Relaxed surfaces of Zr6CO2 (P-31m)

Miller indices refer to the conventional cell with roughly a = 5.7 Å, c = 5.2 Å. A slab's termination, or an adsorbate's site, needn't be the most stable one. Unless it was free, the lattice is the bulk crystal's, which may come from another functional.

A (0001) slab (2 C, 4 O and 12 Zr atoms), relaxed in r2SCAN:
18
Lattice="5.6831 0 0 -2.8416 4.9217 0 0 0 25.4571" pbc="T T F"
O 2.842 1.641 7.862
Zr 3.806 0.068 8.827
Zr 0.998 1.591 8.827
Zr 3.721 3.262 8.827
C 0 0 10.134
Zr 1.881 0.001 11.413
Zr 4.742 1.628 11.413
Zr 1.902 3.293 11.413
O 2.842 1.641 12.711
O 0 3.281 12.746
Zr 0.94 1.629 14.045
Zr -1.901 3.294 14.045
Zr 0.961 4.921 14.045
C 0 0 15.323
Zr -0.879 1.66 16.63
Zr 1.844 3.33 16.63
Zr -0.964 4.853 16.63
O 0 3.281 17.595

A (0001) slab with H added as an adsorbate (6 C, 1 H, 12 O and 36 Zr atoms), relaxed in r2SCAN with the first 30 atoms held:
55
Lattice="0 9.8435 0 -8.5247 4.9217 0 0 0 25.4571" pbc="T T F"
O -2.842 1.641 6.612
O -5.683 6.562 6.612
O 0 6.562 6.612
Zr -1.962 3.262 7.577
Zr -4.719 4.99 7.577
Zr -7.527 6.513 7.577
Zr -1.844 6.513 7.577
Zr -4.804 8.184 7.577
Zr -7.56 9.912 7.577
Zr -1.877 9.912 7.577
Zr -4.685 11.435 7.577
Zr -7.645 13.105 7.577
C 0 0 8.884
C -2.842 4.922 8.884
C -5.683 9.843 8.884
Zr -0.941 1.628 10.163
Zr -3.781 3.293 10.163
Zr -6.644 4.923 10.163
Zr -0.961 4.923 10.163
Zr -3.783 6.55 10.163
Zr -6.623 8.214 10.163
Zr -0.94 8.214 10.163
Zr -3.803 9.844 10.163
Zr -6.624 11.472 10.163
O -2.842 1.641 11.461
O -5.683 3.281 11.496
O 0 3.281 11.496
O -5.683 6.562 11.461
O 0 6.562 11.461
O -2.842 8.203 11.496
Zr -1.897 3.291 12.804
Zr -4.728 4.923 12.796
Zr -7.581 6.554 12.795
Zr -1.902 6.553 12.802
Zr -4.741 8.21 12.796
Zr -7.566 9.841 12.802
Zr -1.885 9.84 12.803
Zr -4.744 11.477 12.803
Zr -7.582 13.135 12.801
C -8.505 4.936 14.093
C -2.865 4.932 14.094
C -5.681 9.818 14.094
Zr -0.912 1.667 15.347
Zr -3.83 3.298 15.346
Zr -0.95 4.866 15.349
Zr -0.994 8.232 15.349
Zr -3.783 9.799 15.346
Zr -6.58 11.509 15.35
Zr -6.639 4.848 15.394
Zr -3.72 6.592 15.394
Zr -6.69 8.246 15.394
H -2.841 1.641 16.346
O -0.032 3.297 16.339
O -2.811 8.223 16.338
O -5.682 13.088 16.338

A (0001) slab with H added as an adsorbate (6 C, 1 H, 12 O and 36 Zr atoms), relaxed in r2SCAN with the first 30 atoms held:
55
Lattice="0 9.8435 0 -8.5247 4.9217 0 0 0 25.4571" pbc="T T F"
O -2.842 1.641 6.612
O -5.683 6.562 6.612
O 0 6.562 6.612
Zr -1.962 3.262 7.577
Zr -4.719 4.99 7.577
Zr -7.527 6.513 7.577
Zr -1.844 6.513 7.577
Zr -4.804 8.184 7.577
Zr -7.56 9.912 7.577
Zr -1.877 9.912 7.577
Zr -4.685 11.435 7.577
Zr -7.645 13.105 7.577
C 0 0 8.884
C -2.842 4.922 8.884
C -5.683 9.843 8.884
Zr -0.941 1.628 10.163
Zr -3.781 3.293 10.163
Zr -6.644 4.923 10.163
Zr -0.961 4.923 10.163
Zr -3.783 6.55 10.163
Zr -6.623 8.214 10.163
Zr -0.94 8.214 10.163
Zr -3.803 9.844 10.163
Zr -6.624 11.472 10.163
O -2.842 1.641 11.461
O -5.683 3.281 11.496
O 0 3.281 11.496
O -5.683 6.562 11.461
O 0 6.562 11.461
O -2.842 8.203 11.496
Zr -1.897 3.293 12.799
Zr -4.724 4.914 12.775
Zr -7.573 6.557 12.818
Zr -1.901 6.554 12.782
Zr -4.748 8.229 12.798
Zr -7.561 9.838 12.803
Zr -1.871 9.843 12.787
Zr -4.732 11.477 12.802
Zr -7.591 13.14 12.808
C -0.009 0.021 14.105
C -2.837 4.923 14.065
C -5.664 9.856 14.098
Zr -3.812 6.565 15.304
Zr -0.901 1.708 15.424
Zr -3.874 3.371 15.374
Zr -6.662 4.857 15.405
Zr -0.987 4.879 15.391
Zr -6.702 8.306 15.407
Zr -1.057 8.322 15.385
Zr -3.746 9.795 15.384
Zr -6.601 11.499 15.361
O -2.961 8.083 16.319
H -1.79 10.072 16.342
O -5.711 13.112 16.348
O -0.017 3.311 16.366

A (0001) slab (3 C, 6 O and 18 Zr atoms), relaxed in r2SCAN:
27
Lattice="5.6831 0 0 -2.8416 4.9217 0 0 0 30.6857" pbc="T T F"
O 2.842 1.641 7.857
Zr 3.811 0.071 8.821
Zr 0.998 1.586 8.821
Zr 3.716 3.265 8.821
C 0 0 10.141
Zr 1.88 0 11.415
Zr -0.94 1.628 11.415
Zr 1.902 3.294 11.415
O 2.842 1.641 12.718
O 0 3.281 12.736
Zr 0.938 1.625 14.041
Zr -1.903 3.297 14.041
Zr 0.965 4.921 14.041
C 0 0 15.343
Zr 1.876 0.001 16.645
Zr 4.744 1.625 16.645
Zr 1.904 3.296 16.645
O 2.842 1.641 17.949
O 0 3.281 17.968
Zr 3.804 0 19.271
Zr 0.94 1.628 19.271
Zr -1.902 3.294 19.271
C 0 0 20.545
Zr -0.875 1.657 21.865
Zr 1.844 3.336 21.865
Zr -0.969 4.851 21.865
O 0 3.281 22.828

A (0001) slab (3 C, 6 O and 18 Zr atoms), relaxed in r2SCAN with the first 9 atoms held:
27
Lattice="5.6831 0 0 -2.8416 4.9217 0 0 0 29.3775" pbc="T T F"
O 2.842 1.641 12.729
O 0 3.281 12.729
Zr 3.808 0 14.037
Zr 0.938 1.624 14.037
Zr -1.904 3.297 14.037
C 0 0 15.343
Zr 1.876 0 16.649
Zr -0.938 1.624 16.649
Zr 1.904 3.297 16.649
O 2.842 1.641 7.917
O 0 3.281 7.917
Zr 3.732 0 8.845
Zr 0.976 1.69 8.845
Zr -1.866 3.232 8.845
C 0 0 10.068
Zr 1.885 0 11.418
Zr -0.942 1.632 11.418
Zr 1.899 3.29 11.418
O 2.842 1.641 17.965
O 0 3.281 17.965
Zr 3.798 0 19.285
Zr 0.943 1.633 19.285
Zr -1.899 3.289 19.285
C 0 0 20.554
Zr 1.815 0 21.863
Zr -0.908 1.572 21.863
Zr 1.934 3.349 21.863

A (10-10) slab (3 C, 6 O and 18 Zr atoms), relaxed in r2SCAN:
27
Lattice="5.2286 0 0 0 5.6831 0 0 0 28.1246" pbc="T T F"
Zr 1.351 1.118 7.626
Zr 3.877 4.565 7.626
O 2.614 2.842 7.663
C 0 0 9.005
Zr 3.921 1.861 9.16
Zr 1.307 3.823 9.16
Zr 1.3 0.938 10.755
O 2.614 2.842 10.804
Zr 3.929 4.746 10.755
O 2.614 0 12.411
Zr 3.929 1.897 12.441
Zr 1.299 3.786 12.441
Zr 1.312 0.971 14.062
C 0 2.842 14.062
Zr 3.917 4.712 14.062
O 2.614 0 15.714
Zr 3.929 1.897 15.683
Zr 1.299 3.786 15.683
O 2.614 2.842 17.32
Zr 1.3 0.938 17.37
Zr 3.929 4.746 17.37
Zr 3.921 1.861 18.964
Zr 1.307 3.823 18.964
C 0 0 19.119
Zr 1.351 1.118 20.499
O 2.614 2.842 20.462
Zr 3.877 4.565 20.499

A (10-11) slab (3 C, 6 O and 18 Zr atoms), relaxed in r2SCAN with the first 9 atoms held:
27
Lattice="5.6831 0 0 2.8416 7.1806 0 0 0 25.1407" pbc="T T F"
Zr 3.808 2.856 11.084
O 2.842 0.779 11.382
Zr 4.745 5.872 11.692
C 5.683 3.807 11.979
Zr 0.938 1.743 12.266
O 2.842 6.835 12.576
Zr 7.559 4.758 12.874
Zr 3.779 0.596 13.485
Zr 4.745 3.645 14.057
Zr 6.643 6.225 7.737
O 5.449 4.342 7.879
Zr 4.737 2.103 8.23
C 5.698 0.074 8.306
Zr 3.675 5.136 8.779
O 2.862 3.04 8.987
Zr 1.902 0.966 9.287
Zr 6.58 3.94 9.845
Zr 7.559 7.018 10.521
Zr 3.817 6.681 14.663
O 2.836 4.624 14.988
Zr 1.904 2.514 15.365
C 2.887 0.424 15.594
Zr 6.578 5.534 15.847
O 5.661 3.485 16.184
Zr 4.762 1.421 16.347
Zr 3.889 4.464 16.869
Zr 1.886 0.218 17.466

A (11-21) slab (10 C, 20 O and 60 Zr atoms), relaxed in r2SCAN:
90
Lattice="7.7224 0 0 -2.8978 15.1706 0 0 0 27.4834" pbc="T T F"
O 0.921 14.137 8.523
C -2.715 15.064 8.545
O 0.272 4.139 8.631
O -1.125 11.498 8.56
Zr -1.181 13.687 8.58
Zr 3.604 1.249 8.725
Zr 5.729 3.836 8.676
Zr 0.165 6.308 8.731
O 2.372 6.536 8.652
Zr 2.249 8.799 8.685
Zr 4.325 11.273 8.725
Zr 0.509 1.934 8.988
Zr 3.088 14.294 8.968
Zr 2.601 4.302 9.073
Zr 4.6 6.717 9.061
Zr -0.889 9.343 9.055
Zr 1.162 11.738 9.062
C 4.159 2.955 9.971
C 2.748 10.489 10.018
Zr 5.73 1.656 10.989
Zr 0.774 14.209 11.015
Zr 0.146 4.2 11.083
Zr 2.217 6.648 11.114
Zr 4.322 9.191 11.061
Zr -1.257 11.708 11.051
O 0.305 1.847 11.172
O 3.099 14.513 11.156
O 4.527 6.928 11.279
O -1.119 9.404 11.274
Zr -2.334 14.723 11.315
Zr 3.239 12.214 11.449
Zr 2.59 2.151 11.455
Zr 4.686 4.637 11.478
Zr -0.927 7.139 11.512
Zr 1.164 9.659 11.476
C -0.812 13.458 12.445
C 0.63 5.857 12.553
Zr 0.135 1.981 13.484
Zr 0.765 12.149 13.498
Zr 2.906 14.674 13.483
Zr 2.203 4.558 13.55
Zr 4.331 7.083 13.589
Zr -1.33 9.581 13.591
O 2.419 2.268 13.728
O 3.052 12.369 13.727
O 4.497 4.786 13.755
O 0.966 9.856 13.757
Zr 4.712 2.496 13.933
Zr -2.375 12.644 13.892
Zr -0.313 15.141 13.895
Zr -0.942 5.073 13.999
Zr 1.112 7.551 14
Zr 3.253 10.076 13.985
C 6.286 1.197 14.931
C 4.83 8.767 15.039
Zr 2.23 2.418 16.006
Zr 4.326 4.903 16.028
Zr 0.779 10.011 16.035
Zr 2.854 12.565 16.008
Zr -2.778 15.085 15.972
O 2.389 0.126 16.204
Zr -1.37 7.502 16.169
O 5.137 12.82 16.209
O 6.611 5.207 16.311
O 0.919 7.711 16.328
Zr 4.699 0.406 16.369
Zr 6.77 2.854 16.401
Zr 5.275 10.517 16.433
Zr -0.304 13.033 16.423
Zr 1.186 5.398 16.495
Zr 3.244 8.015 16.469
C 2.757 4.099 17.513
C 1.27 11.736 17.465
Zr 2.316 0.337 18.422
Zr 4.315 2.752 18.41
Zr 2.856 10.487 18.422
Zr 4.907 12.881 18.428
Zr 6.407 5.12 18.495
Zr 0.93 7.931 18.516
O 4.544 0.518 18.831
Zr 6.751 0.747 18.752
Zr 1.187 3.218 18.807
Zr 3.312 5.805 18.758
Zr -0.307 10.952 18.758
Zr 1.769 13.425 18.798
O 6.644 2.915 18.852
C -0.989 7.161 18.939
Zr 5.199 8.538 18.903
O 5.143 10.727 18.923
O 3.097 8.088 18.96
